Relaxed surfaces of Y2C (R-3m)

Miller indices refer to the conventional cell with roughly a = 3.6 Å, c = 18.0 Å. A slab's termination, or an adsorbate's site, needn't be the most stable one. Unless it was free, the lattice is the bulk crystal's, which may come from another functional.

A (0001) slab (2 C and 4 Y atoms, net moment 1.8 μB), relaxed in RPBE:
6
Lattice="3.6106 0 0 -1.8053 3.1269 0 0 0 24.1025" pbc="T T F"
Y 0 0 7.638
C 0 2.085 8.926
Y 1.805 1.042 10.332
Y 0 2.085 13.77
C 1.805 1.042 15.177
Y 0 0 16.464

A (0001) slab with S added as an adsorbate (6 C, 1 S and 12 Y atoms, net moment 3.7 μB), relaxed in RPBE with the first 9 atoms held:
19
Lattice="0 6.2537 0 -5.4159 3.1269 0 0 0 24.1025" pbc="T T F"
Y 0 0 6.388
Y -1.805 3.127 6.388
Y -3.611 6.254 6.388
C -3.611 2.085 7.676
C 0 2.085 7.676
C -1.805 5.211 7.676
Y -1.805 1.042 9.082
Y -3.611 4.169 9.082
Y 0 4.169 9.082
Y 0 2.085 12.481
Y -3.611 2.085 12.553
Y -1.805 5.211 12.553
C -1.786 1.054 13.909
C 0 4.147 13.909
C -3.63 4.18 13.909
Y 0 0.08 15.221
Y -1.736 3.087 15.221
Y -3.68 6.214 15.221
S 0 2.085 17.049

A (0001) slab with S added as an adsorbate (6 C, 1 S and 12 Y atoms, net moment 3.5 μB), relaxed in RPBE with the first 9 atoms held:
19
Lattice="0 6.2537 0 -5.4159 3.1269 0 0 0 24.1025" pbc="T T F"
Y 0 0 6.388
Y -1.805 3.127 6.388
Y -3.611 6.254 6.388
C -3.611 2.085 7.676
C 0 2.085 7.676
C -1.805 5.211 7.676
Y -1.805 1.042 9.082
Y -3.611 4.169 9.082
Y 0 4.169 9.082
Y -3.634 2.098 12.512
Y -5.392 5.225 12.512
Y -1.805 5.184 12.512
C -1.805 1.042 13.731
C -3.611 4.169 13.999
C 0 4.169 13.999
Y -0.081 0.047 15.202
Y -1.805 3.033 15.202
Y -3.53 6.301 15.202
S -1.805 1.042 17.095
